Relaxed structures from a DFT study of an O vacancy in amorphous In-Ga-Zn oxide (In:Ga:Zn = 3:2:1)

They can include metastable forms and reference structures, such as a clean host or a free molecule. Learned potentials proposed many of the starting structures, and made any amorphous part.

A periodic cell (Ga24In36O101Zn12, charge +2), relaxed in r2SCAN:
173
Lattice="13.0751 0 0 0 13.0751 0 0 0 13.0751" pbc="T T T"
O 6.528 3.029 0.152
O 9.927 3.011 0.205
In 7.763 7.462 0.199
O 11.611 0.466 0.474
Zn 2.575 2.606 0.543
In 12.095 2.47 0.689
Zn 12.539 7.38 0.687
O 1.038 1.365 0.796
O 5.97 8.613 0.826
O 4.107 6.119 0.856
In 9.282 4.892 0.978
O 7.279 5.645 0.978
O 0.866 11.735 0.962
In 6.978 12.04 1.088
In 8.107 2.062 1.173
O 3.169 9.152 1.235
O 10.668 11.177 1.211
In 5.596 4.524 1.292
O 3.514 0.015 1.356
Ga 4.459 7.787 1.55
In 12.553 10.235 1.514
Ga 9.544 9.619 1.572
O 11.176 8.497 1.677
O 6.554 0.779 1.869
O 3.976 3.126 1.956
Ga 1.761 13.059 2.059
Zn 4.754 1.265 2.2
O 0.596 6.863 2.227
O 8.486 8.051 2.207
O 8.048 10.764 2.257
O 9.273 0.899 2.432
O 10.882 5.415 2.396
In 10.973 12.861 2.482
O 12.452 3.037 2.618
O 8.465 3.687 2.579
Ga 3.366 10.386 2.672
In 6.773 9.089 2.929
O 5.196 10.677 2.876
In 12.955 5.063 2.955
O 12.881 0.078 3.269
O 1.986 1.441 3.32
In 10.182 7.281 3.265
O 5.284 7.617 3.25
O 5.504 4.722 3.422
O 2.339 11.761 3.376
O 1.774 4.313 3.609
O 13.017 10.022 3.581
Ga 0.225 1.846 3.75
Ga 3.631 4.101 3.727
Zn 10.06 4.167 3.758
In 0.99 8.05 3.837
O 9.938 9.608 3.785
O 2.822 9.079 3.891
Zn 7.43 4.493 4.113
Zn 8.7 11.159 4.122
O 4.812 0.549 4.226
O 9.066 5.848 4.375
O 10.168 12.46 4.441
In 8.88 1.173 4.492
Ga 5.26 6.306 4.554
In 5.648 11.662 4.644
Ga 3.11 1.126 4.683
O 10.543 2.579 4.743
O 11.863 7.679 4.656
Ga 11.497 9.501 4.665
In 0.778 11.702 4.822
O 7.215 9.877 4.875
O 7.489 2.678 5.047
O 3.652 5.63 5.05
O 7.447 12.601 5.018
O 3.784 2.818 5.148
O 12.306 4.931 5.059
O 0.309 2.484 5.511
Zn 1.368 4.232 5.451
In 5.66 1.973 5.665
O 6.628 5.844 5.724
O 1.404 7.441 5.744
Ga 3.062 9.425 5.666
Ga 11.688 3.352 5.926
O 2.359 0.247 6.074
O 4.321 10.884 6.05
O 12.786 12.919 6.108
O 11.868 10.415 6.152
O 1.642 10.401 6.285
In 8.701 6.3 6.393
In 12.635 6.572 6.428
In 10.877 12.332 6.408
O 4.134 8.19 6.483
Ga 8.122 9.697 6.511
O 9.158 4.25 6.697
O 9.191 8.29 6.746
O 8.934 0.998 6.775
Zn 0.804 1.114 6.964
In 2.967 6.44 6.955
Ga 8.236 2.729 7.071
O 1.227 5.094 7.134
O 9.234 11.157 7.096
O 5.606 0.326 7.163
In 7.537 12.481 7.242
O 6.385 2.963 7.472
O 10.749 6.29 7.55
In 3.538 12.342 7.468
Zn 6.194 5.056 7.556
O 6.822 10.454 7.592
O 11.755 3.522 7.739
In 0.167 10.037 7.727
In 5.047 9.501 7.825
O 12.873 7.956 8.044
O 4.379 5.25 8.068
O 7.738 5.995 8.455
In 10.658 8.138 8.529
O 10.965 12.95 8.484
In 10.056 4.537 8.582
In 0.538 3.863 8.694
O 0.657 1.717 8.762
O 3.657 10.731 8.812
O 0.975 11.748 8.81
O 3.572 0.762 8.923
In 5.509 1.57 8.949
O 8.951 2.684 8.895
O 2.631 7.326 8.919
O 11.49 10.063 8.957
Zn 9.888 11.225 9.015
O 5.584 7.922 9.076
Ga 9.635 1.035 9.185
O 8.254 12.816 9.337
Ga 7.328 7.415 9.554
O 8.852 8.524 9.575
In 12.665 0.081 9.743
Ga 4.011 4.474 9.673
O 2.362 3.69 9.756
In 0.772 7.315 9.904
Ga 2.186 10.888 9.932
Ga 4.073 7.418 10.047
O 5.242 3.224 10.144
O 0.15 5.326 10.133
In 2.375 1.72 10.29
O 1.039 9.43 10.35
O 10.339 4.76 10.582
O 11.575 7.721 10.595
O 5.897 0.574 10.808
O 10.57 1.106 10.808
O 7.057 10.639 10.772
O 9.936 10.801 10.949
O 4.136 5.798 10.989
Ga 7.274 12.461 10.952
Ga 8.548 9.546 11.128
In 12.037 9.816 11.052
O 1.042 0.485 11.2
O 7.048 7.943 11.339
Zn 10.565 2.997 11.366
O 3.95 8.698 11.368
Ga 10.912 6.239 11.531
O 12.255 11.864 11.545
O 2.689 11.204 11.668
Zn 5.518 2.309 11.833
O 12.533 3.084 11.865
Ga 0.373 4.681 11.865
O 1.722 7.11 11.959
In 5.674 9.58 11.989
O 3.599 1.692 12.084
In 10.288 12.49 12.246
In 2.123 9.19 12.396
In 3.893 12.709 12.436
Ga 2.977 5.874 12.476
O 8.23 12.859 12.553
O 9.57 6.474 12.74
O 1.972 4.345 12.758
O 12.247 5.772 12.767
O 5.514 11.492 12.836
Ga 0.28 12.963 12.762
O 0.022 9.154 12.9
O 8.724 9.367 12.952

A periodic cell (Ga24In36O101Zn12, charge +2), relaxed in HSE06:
173
Lattice="13.0751 0 0 0 13.0751 0 0 0 13.0751" pbc="T T T"
O 6.516 3.027 0.179
O 9.903 3.019 0.228
In 7.766 7.462 0.199
O 11.599 0.467 0.466
Zn 2.582 2.594 0.535
In 12.072 2.461 0.71
Zn 12.534 7.384 0.71
O 1.035 1.36 0.802
O 4.114 6.122 0.841
O 5.97 8.618 0.818
In 9.277 4.901 0.987
O 7.278 5.646 0.955
O 0.844 11.743 0.958
In 7.009 12.042 1.025
In 8.092 2.097 1.225
O 3.163 9.143 1.239
O 10.669 11.18 1.237
In 5.595 4.535 1.285
O 3.495 0.002 1.388
Ga 4.464 7.789 1.537
In 12.541 10.24 1.506
Ga 9.539 9.619 1.584
O 11.167 8.501 1.69
O 6.563 0.758 1.827
O 3.981 3.116 1.953
Ga 1.735 13.051 2.07
Zn 4.766 1.251 2.196
O 8.476 8.056 2.215
O 8.025 10.772 2.238
O 0.573 6.858 2.263
O 10.876 5.42 2.404
O 9.284 0.943 2.461
In 10.953 12.868 2.478
O 12.465 3.041 2.618
O 8.451 3.724 2.594
Ga 3.348 10.36 2.687
In 6.766 9.095 2.922
O 5.168 10.648 2.907
In 12.951 5.058 2.976
O 5.282 7.621 3.239
O 12.857 0.087 3.251
O 1.98 1.411 3.345
In 10.172 7.282 3.268
O 5.486 4.732 3.402
O 2.304 11.732 3.371
O 1.78 4.31 3.611
O 13.001 10.006 3.567
Ga 0.227 1.84 3.748
Ga 3.632 4.089 3.72
Zn 10.046 4.191 3.78
O 9.926 9.623 3.779
In 0.975 8.046 3.86
O 2.802 9.066 3.911
Zn 7.414 4.508 4.136
Zn 8.691 11.178 4.104
O 4.821 0.539 4.232
O 9.074 5.872 4.403
O 10.165 12.478 4.445
In 8.897 1.185 4.52
Ga 5.244 6.304 4.534
Ga 11.483 9.497 4.65
In 5.657 11.658 4.633
Ga 3.122 1.119 4.692
O 11.837 7.681 4.665
O 10.532 2.609 4.771
In 0.761 11.668 4.805
O 7.218 9.883 4.859
O 7.488 2.674 5.047
O 7.44 12.607 5.016
O 3.817 2.806 5.13
O 12.315 4.932 5.066
O 3.655 5.626 5.062
O 0.315 2.48 5.505
Zn 1.378 4.245 5.454
In 5.676 1.96 5.661
O 6.62 5.845 5.697
O 1.371 7.371 5.732
Ga 3.077 9.466 5.668
Ga 11.717 3.349 5.926
O 4.325 10.909 6.047
O 2.409 0.259 6.11
O 11.869 10.41 6.134
O 12.8 12.907 6.069
O 1.604 10.364 6.257
In 8.682 6.309 6.413
In 12.616 6.565 6.437
In 10.898 12.31 6.394
O 4.099 8.22 6.514
Ga 8.12 9.701 6.494
O 9.129 4.274 6.733
O 8.916 1.011 6.78
O 9.164 8.287 6.771
Zn 0.819 1.092 6.947
In 2.953 6.45 6.958
Ga 8.232 2.74 7.086
O 1.233 5.079 7.147
O 9.236 11.158 7.063
O 5.637 0.344 7.173
In 7.553 12.478 7.225
O 6.384 2.973 7.463
Zn 6.171 5.076 7.543
In 3.615 12.379 7.479
O 10.745 6.295 7.564
O 6.813 10.461 7.565
O 11.781 3.53 7.735
In 0.15 10.02 7.714
In 5.047 9.512 7.835
O 12.869 7.95 8.046
O 4.361 5.266 8.073
O 7.689 6.036 8.441
In 10.646 8.128 8.546
O 10.998 12.954 8.459
In 10.094 4.521 8.576
O 0.674 1.703 8.748
In 0.566 3.847 8.696
O 3.65 10.748 8.795
O 0.946 11.708 8.821
O 3.622 0.766 8.944
In 5.534 1.615 8.945
O 8.978 2.675 8.89
O 2.617 7.325 8.926
O 11.479 10.044 8.945
Zn 9.897 11.227 9.007
O 5.567 7.961 9.102
Ga 9.661 1.026 9.162
O 8.325 12.761 9.309
Ga 7.312 7.435 9.562
O 8.852 8.516 9.598
In 12.687 0.077 9.73
Ga 4.005 4.483 9.675
O 2.38 3.654 9.753
In 0.764 7.302 9.903
Ga 2.18 10.864 9.918
O 0.183 5.306 10.135
Ga 4.053 7.434 10.054
O 5.234 3.243 10.156
In 2.405 1.696 10.293
O 1.038 9.411 10.356
O 10.348 4.762 10.569
O 11.573 7.719 10.591
O 6.032 0.641 10.742
O 10.572 1.105 10.792
O 7.074 10.636 10.785
Ga 7.318 12.457 10.911
O 4.12 5.811 10.981
In 12.05 9.816 11.039
O 9.967 10.781 10.959
Ga 8.565 9.548 11.142
O 1.027 0.518 11.199
Zn 10.543 2.998 11.385
O 7.042 7.945 11.35
O 3.948 8.724 11.369
Ga 10.905 6.24 11.529
O 12.266 11.868 11.53
O 2.655 11.195 11.661
Zn 5.551 2.288 11.825
O 12.501 3.103 11.913
Ga 0.362 4.679 11.875
O 1.734 7.116 11.957
In 5.682 9.579 11.984
O 3.626 1.629 12.084
In 10.309 12.496 12.213
In 2.115 9.18 12.396
Ga 2.974 5.871 12.472
In 3.836 12.66 12.496
O 8.262 12.813 12.519
O 1.974 4.34 12.744
O 9.563 6.46 12.737
O 12.252 5.8 12.75
O 5.505 11.499 12.816
Ga 0.272 12.975 12.759
O 0.019 9.161 12.905
O 8.734 9.351 12.96

A periodic cell (Ga24In36O101Zn12, charge +2), relaxed in r2SCAN:
173
Lattice="13.0751 0 0 0 13.0751 0 0 0 13.0751" pbc="T T T"
O 6.573 3.055 0.073
O 9.928 3.057 0.235
In 7.742 7.458 0.227
Zn 2.547 2.546 0.381
O 11.617 0.471 0.462
In 12.086 2.477 0.688
Zn 12.473 7.369 0.712
O 1.042 1.34 0.754
O 4.084 6.104 0.862
O 5.939 8.589 0.869
In 9.31 4.933 1.049
O 0.824 11.727 0.962
In 7.038 12.019 1.048
O 7.289 5.654 1.051
In 8.11 2.116 1.186
In 5.603 4.529 1.205
O 10.634 11.195 1.216
O 3.138 9.164 1.297
O 3.483 12.933 1.356
In 12.513 10.241 1.518
Ga 4.413 7.777 1.588
Ga 9.502 9.627 1.561
O 4.02 2.965 1.722
O 11.135 8.526 1.704
O 6.576 0.772 1.777
Zn 4.758 1.092 2.133
Ga 1.714 13.051 2.056
O 0.574 6.918 2.245
O 8.468 8.069 2.232
O 8.032 10.742 2.272
O 9.299 0.938 2.406
O 10.888 5.48 2.43
In 11.008 12.896 2.471
O 12.524 3.088 2.581
O 8.456 3.719 2.636
Ga 3.356 10.45 2.717
O 5.185 10.667 2.946
In 12.989 5.099 2.981
In 6.723 9.053 2.976
O 12.938 0.162 3.231
O 2.076 1.505 3.232
O 5.305 4.648 3.345
In 10.181 7.346 3.333
O 5.211 7.552 3.288
Ga 3.591 3.779 3.373
O 2.314 11.829 3.444
O 1.87 4.385 3.499
O 12.991 10.092 3.582
Ga 0.325 1.928 3.716
Zn 10.072 4.261 3.849
In 0.964 8.117 3.847
O 2.784 9.152 3.926
O 9.915 9.6 3.89
Zn 7.397 4.505 4.136
Zn 8.698 11.18 4.111
O 4.841 0.516 4.186
O 9.07 5.915 4.413
O 10.2 12.475 4.4
In 8.925 1.214 4.463
Ga 5.089 6.172 4.537
Ga 3.122 1.011 4.623
O 10.613 2.634 4.74
O 11.906 7.764 4.707
Ga 11.502 9.579 4.711
In 5.654 11.63 4.738
O 7.192 9.856 4.899
In 0.707 11.774 4.873
O 7.491 2.662 5.033
O 3.741 2.783 5.034
O 12.251 5.046 5.003
O 7.485 12.584 4.972
O 3.549 5.629 5.306
O 0.498 2.656 5.435
Zn 1.932 4.313 5.443
In 5.648 1.974 5.635
O 6.572 5.723 5.605
Ga 2.964 9.363 5.729
Ga 11.854 3.416 5.841
O 1.454 7.713 5.823
O 12.707 0.082 6.017
O 2.269 0.268 6.017
O 12.008 10.59 6.11
O 4.285 10.902 6.119
In 8.665 6.309 6.422
In 12.69 6.589 6.422
O 1.702 10.56 6.41
In 10.856 12.464 6.404
Ga 8.159 9.704 6.496
O 4.145 8.25 6.564
O 8.996 1.005 6.723
O 9.115 4.269 6.708
O 9.216 8.293 6.763
Zn 0.791 1.275 6.895
O 5.71 0.363 7.091
Ga 8.227 2.725 7.056
O 1.257 5.162 7.074
In 2.986 6.554 7.104
O 9.29 11.167 7.052
In 7.584 12.496 7.202
O 6.37 2.984 7.443
Zn 6.159 5.03 7.494
O 10.77 6.276 7.548
In 3.137 12.161 7.48
O 6.883 10.478 7.596
O 11.844 3.529 7.665
In 5.075 9.595 7.842
In 0.166 10.009 7.751
O 12.871 7.943 8.063
O 4.417 5.342 8.171
O 7.64 6.068 8.383
In 10.149 4.484 8.527
In 10.643 8.104 8.542
O 10.989 12.961 8.513
In 0.607 3.905 8.644
O 0.682 1.741 8.732
O 3.532 0.69 8.797
O 1.039 11.75 8.809
In 5.467 1.494 8.872
O 8.981 2.669 8.861
O 11.478 10.045 8.94
O 3.638 10.69 8.906
O 2.6 7.37 9.023
Zn 9.899 11.225 8.997
O 5.553 8.027 9.144
Ga 9.646 1.031 9.221
O 8.302 12.775 9.318
Ga 7.282 7.435 9.551
O 8.843 8.491 9.598
In 12.704 0.103 9.715
O 2.403 3.673 9.721
Ga 4.055 4.464 9.713
In 0.726 7.314 9.961
Ga 2.169 10.83 10.002
O 5.215 3.132 10.112
O 0.158 5.309 10.119
Ga 4.077 7.433 10.102
In 2.42 1.684 10.21
O 0.98 9.425 10.371
O 10.32 4.762 10.544
O 11.556 7.71 10.602
O 5.906 0.526 10.741
O 7.047 10.598 10.749
O 10.54 1.132 10.845
Ga 7.278 12.418 10.905
O 4.144 5.791 11.028
O 9.947 10.777 10.952
Ga 8.547 9.534 11.126
In 12.002 9.817 11.062
O 1.062 0.5 11.174
Zn 10.53 3.025 11.385
O 7.024 7.902 11.363
Ga 10.871 6.228 11.525
O 3.922 8.67 11.463
O 12.259 11.881 11.511
O 2.619 11.17 11.736
Zn 5.566 2.233 11.797
O 12.504 3.083 11.862
Ga 0.345 4.673 11.856
O 3.626 1.606 12.023
O 1.683 7.097 12.002
In 5.677 9.544 12.008
In 10.293 12.496 12.236
In 3.892 12.64 12.431
Ga 2.953 5.866 12.485
In 2.088 9.164 12.476
O 8.235 12.816 12.5
O 1.957 4.322 12.721
O 9.549 6.477 12.749
Ga 0.287 12.955 12.731
O 12.22 5.773 12.755
O 5.537 11.464 12.831
O 13.047 9.142 12.912
O 8.675 9.377 12.954

A periodic cell (Ga24In36O101Zn12, charge +2), relaxed in HSE06:
173
Lattice="13.0751 0 0 0 13.0751 0 0 0 13.0751" pbc="T T T"
O 6.559 3.046 0.099
In 7.755 7.466 0.23
O 9.906 3.061 0.253
Zn 2.557 2.528 0.366
O 11.603 0.47 0.456
In 12.061 2.468 0.7
Zn 12.48 7.373 0.734
O 1.039 1.335 0.755
O 4.098 6.102 0.841
O 5.945 8.593 0.862
In 9.303 4.939 1.046
O 7.288 5.657 1.013
O 0.802 11.737 0.957
In 7.06 12.016 0.992
In 8.099 2.138 1.23
In 5.609 4.536 1.201
O 3.137 9.145 1.303
O 10.641 11.198 1.251
O 3.475 12.937 1.372
In 12.507 10.245 1.518
Ga 4.426 7.771 1.574
Ga 9.503 9.631 1.589
O 6.593 0.748 1.747
O 4.024 2.954 1.719
O 11.133 8.527 1.716
Zn 4.777 1.081 2.134
Ga 1.704 13.043 2.056
O 8.46 8.071 2.243
O 0.56 6.91 2.285
O 8.009 10.753 2.255
O 9.319 0.988 2.442
O 10.877 5.478 2.431
In 10.992 12.903 2.473
O 12.535 3.093 2.57
O 8.436 3.753 2.637
Ga 3.34 10.414 2.728
In 12.984 5.093 2.996
In 6.718 9.061 2.971
O 5.158 10.637 2.983
O 12.918 0.17 3.225
O 2.074 1.479 3.246
O 5.282 4.661 3.325
In 10.173 7.339 3.328
O 5.213 7.556 3.276
Ga 3.59 3.763 3.36
O 2.285 11.794 3.424
O 1.873 4.37 3.504
O 12.984 10.078 3.578
Ga 0.33 1.927 3.702
Zn 10.059 4.274 3.85
In 0.947 8.108 3.88
O 9.907 9.621 3.863
O 2.763 9.137 3.952
Zn 8.687 11.2 4.094
O 4.845 0.511 4.191
Zn 7.392 4.514 4.157
O 9.076 5.932 4.438
O 10.197 12.492 4.41
In 8.948 1.226 4.498
Ga 5.079 6.172 4.52
Ga 3.135 1.024 4.633
O 11.871 7.76 4.705
Ga 11.488 9.569 4.69
In 5.662 11.635 4.73
O 10.602 2.664 4.762
O 7.196 9.864 4.886
In 0.707 11.752 4.852
O 7.495 2.661 5.032
O 3.778 2.78 5.018
O 12.271 5.048 5.008
O 7.479 12.589 4.978
O 3.548 5.663 5.317
O 0.482 2.636 5.422
Zn 1.937 4.357 5.44
In 5.669 1.962 5.633
O 6.559 5.734 5.59
Ga 3.017 9.442 5.723
Ga 11.868 3.423 5.84
O 1.395 7.646 5.826
O 12.726 0.019 6.021
O 2.294 0.271 6.022
O 11.99 10.55 6.106
O 4.287 10.934 6.118
In 8.656 6.319 6.438
In 12.672 6.585 6.432
O 1.688 10.552 6.396
In 10.873 12.42 6.398
Ga 8.152 9.71 6.486
O 4.108 8.292 6.603
O 8.984 1.02 6.734
O 9.092 4.29 6.743
O 9.19 8.295 6.783
Zn 0.786 1.262 6.868
O 9.286 11.168 7.037
O 5.745 0.389 7.098
Ga 8.221 2.738 7.076
O 1.258 5.148 7.088
In 2.961 6.58 7.104
In 7.596 12.5 7.192
O 6.367 2.998 7.436
Zn 6.136 5.051 7.486
In 3.12 12.165 7.492
O 10.766 6.287 7.561
O 6.87 10.487 7.572
O 11.861 3.547 7.663
In 0.156 9.991 7.732
In 5.08 9.606 7.868
O 12.866 7.942 8.075
O 4.392 5.36 8.169
O 7.605 6.105 8.372
In 10.172 4.48 8.525
O 11.016 12.963 8.498
In 0.625 3.892 8.646
In 10.639 8.106 8.556
O 0.69 1.726 8.712
O 3.553 0.674 8.802
O 1.042 11.716 8.808
In 5.471 1.514 8.861
O 9.007 2.667 8.86
O 11.482 10.038 8.937
O 3.629 10.692 8.896
O 2.587 7.373 9.03
Zn 9.91 11.226 8.998
Ga 9.667 1.027 9.2
O 5.547 8.05 9.169
O 8.354 12.741 9.296
Ga 7.279 7.454 9.559
O 8.851 8.49 9.618
In 12.731 0.085 9.692
O 2.412 3.636 9.709
Ga 4.043 4.467 9.701
In 0.721 7.304 9.965
Ga 2.169 10.798 10.001
O 5.199 3.136 10.105
O 0.19 5.294 10.123
Ga 4.064 7.439 10.105
In 2.438 1.659 10.203
O 0.979 9.407 10.387
O 10.332 4.769 10.534
O 11.559 7.713 10.603
O 5.999 0.571 10.687
O 10.524 1.135 10.837
O 7.064 10.597 10.764
Ga 7.312 12.417 10.87
O 4.128 5.793 11.014
O 9.974 10.761 10.965
Ga 8.563 9.536 11.145
In 12.015 9.817 11.059
O 1.047 0.522 11.166
Zn 10.507 3.029 11.397
O 7.032 7.912 11.373
Ga 10.872 6.232 11.525
O 3.925 8.688 11.459
O 12.267 11.886 11.495
O 2.602 11.157 11.735
Zn 5.592 2.224 11.779
O 12.475 3.1 11.9
Ga 0.337 4.669 11.865
O 3.643 1.554 12.011
O 1.7 7.101 12
In 5.686 9.54 12.002
In 10.31 12.508 12.203
Ga 2.954 5.857 12.477
In 2.089 9.151 12.48
In 3.855 12.605 12.47
O 8.26 12.778 12.471
O 1.96 4.316 12.707
O 12.231 5.798 12.743
O 9.549 6.468 12.747
Ga 0.278 12.966 12.726
O 5.526 11.463 12.818
O 13.053 9.15 12.924
O 8.695 9.367 12.969

A periodic cell (Ga24In36O101Zn12, charge +2), relaxed in r2SCAN:
173
Lattice="13.0751 0 0 0 13.0751 0 0 0 13.0751" pbc="T T T"
O 9.98 2.942 0.069
O 6.522 2.996 0.077
In 7.824 7.384 0.265
O 11.655 0.418 0.392
Zn 2.619 2.567 0.546
In 8.19 1.949 0.736
In 12.219 2.378 0.725
Zn 12.573 7.343 0.694
O 1.083 1.329 0.77
O 4.197 6.083 0.871
O 6.028 8.563 0.867
O 10.726 11.071 0.904
O 0.931 11.698 0.929
In 9.387 4.749 0.958
In 7.096 12.166 1.074
O 7.427 5.544 1.179
In 5.653 4.474 1.304
O 3.182 9.097 1.262
O 3.446 0.106 1.462
In 12.6 10.203 1.483
Ga 4.502 7.759 1.59
Ga 9.607 9.615 1.569
O 11.204 8.422 1.715
O 9.103 0.459 1.868
O 4.011 3.137 1.993
Ga 1.629 0.019 2.144
O 6.619 0.871 2.072
O 8.02 10.758 2.197
Zn 4.753 1.262 2.284
O 10.937 5.237 2.349
O 0.545 6.764 2.261
O 8.586 8.092 2.334
In 10.845 12.594 2.394
O 8.638 3.246 2.587
O 12.428 2.905 2.681
Ga 3.33 10.37 2.684
In 6.789 9.127 2.928
O 5.156 10.668 2.893
In 13.032 4.9 2.978
O 12.729 12.951 3.132
In 10.263 7.078 3.182
O 5.37 7.584 3.263
O 10.261 10.293 3.448
O 2.292 11.732 3.387
O 1.624 1.359 3.524
O 5.627 4.675 3.461
O 0.064 9.861 3.506
O 1.877 4.446 3.635
In 8.311 1.159 3.737
Zn 10.253 3.896 3.728
Ga 3.698 4.148 3.733
In 1.137 7.98 3.761
Zn 7.564 4.372 3.947
O 2.923 9.043 3.924
Ga 12.815 1.607 4.135
Zn 8.649 11.254 4.106
O 4.658 0.614 4.263
O 9.085 5.633 4.262
O 9.876 12.863 4.296
Ga 11.524 9.585 4.537
Ga 5.395 6.29 4.582
In 5.508 11.726 4.616
Ga 2.931 1.199 4.725
O 11.558 7.769 4.746
O 10.946 2.413 4.792
O 7.33 9.904 4.834
In 0.683 11.69 4.791
O 7.292 12.671 4.934
O 7.466 2.599 5.001
O 12.235 5.016 5.032
O 3.766 5.659 5.068
O 3.691 2.871 5.178
Zn 1.561 4.214 5.495
O 12.674 0.246 5.698
In 5.579 2.01 5.676
O 0.418 2.663 5.697
O 1.378 7.442 5.699
Ga 3.05 9.475 5.696
O 6.696 5.968 5.831
O 11.961 10.728 5.912
Ga 11.764 3.481 6.046
O 2.302 0.238 6.143
O 4.308 10.91 6.087
In 10.736 12.674 6.193
In 8.79 6.25 6.282
O 1.595 10.424 6.257
In 12.619 6.609 6.388
Ga 8.139 9.69 6.498
O 9.253 4.18 6.595
O 4.089 8.247 6.556
O 9.161 8.253 6.747
O 8.98 0.949 6.936
O 9.256 11.189 6.9
Zn 0.768 1.155 6.979
Ga 8.274 2.686 6.954
In 2.992 6.469 6.968
O 5.612 0.345 7.139
O 1.248 5.152 7.145
In 7.527 12.47 7.163
O 6.42 2.997 7.397
O 10.726 6.266 7.522
In 3.539 12.378 7.499
Zn 6.243 5.09 7.591
In 0.072 10.081 7.644
O 6.839 10.454 7.581
O 11.726 3.592 7.857
In 5.062 9.512 7.888
O 12.864 7.979 8.006
O 4.401 5.244 8.054
O 11.049 12.946 8.32
O 7.832 5.902 8.536
In 10.622 8.09 8.525
In 9.921 4.559 8.605
In 0.551 3.894 8.699
O 0.652 1.73 8.786
O 3.648 10.756 8.835
O 0.937 11.739 8.773
O 3.604 0.846 8.884
In 5.556 1.63 8.891
O 8.888 2.694 8.867
O 11.433 10.029 8.878
Zn 9.919 11.264 8.889
Ga 9.649 1.033 8.982
O 2.677 7.326 8.958
O 5.632 7.889 9.086
O 8.353 12.706 9.27
Ga 7.355 7.339 9.617
O 8.844 8.48 9.604
In 12.643 0.111 9.73
Ga 4.011 4.489 9.664
O 2.368 3.695 9.785
In 0.792 7.321 9.875
Ga 2.141 10.891 9.92
O 5.256 3.251 10.119
Ga 4.122 7.424 10.089
O 0.197 5.346 10.162
In 2.39 1.711 10.288
O 1.03 9.415 10.35
O 10.649 1.069 10.636
O 10.4 4.726 10.578
O 11.567 7.704 10.58
O 6.006 0.617 10.681
O 7.083 10.626 10.846
Ga 7.32 12.46 10.841
O 9.946 10.786 10.897
O 4.185 5.788 11.002
In 12.02 9.792 11.024
Ga 8.585 9.519 11.145
O 1.099 0.42 11.173
Zn 10.727 2.939 11.263
O 7.051 7.863 11.404
O 4.015 8.7 11.415
Ga 10.945 6.205 11.529
O 12.295 11.827 11.461
O 2.686 11.158 11.668
Zn 5.494 2.254 11.76
O 12.623 3.058 11.898
Ga 0.433 4.676 11.882
O 1.78 7.083 11.976
O 3.627 1.623 12.09
In 5.726 9.594 12.082
In 10.325 12.479 12.164
In 2.142 9.156 12.391
O 8.233 12.988 12.434
Ga 3.037 5.853 12.494
In 3.789 12.645 12.58
Ga 0.307 12.896 12.723
O 2.03 4.327 12.789
O 12.278 5.752 12.763
O 9.592 6.379 12.758
O 0.039 9.098 12.885
O 5.53 11.552 12.924
O 8.77 9.262 12.959
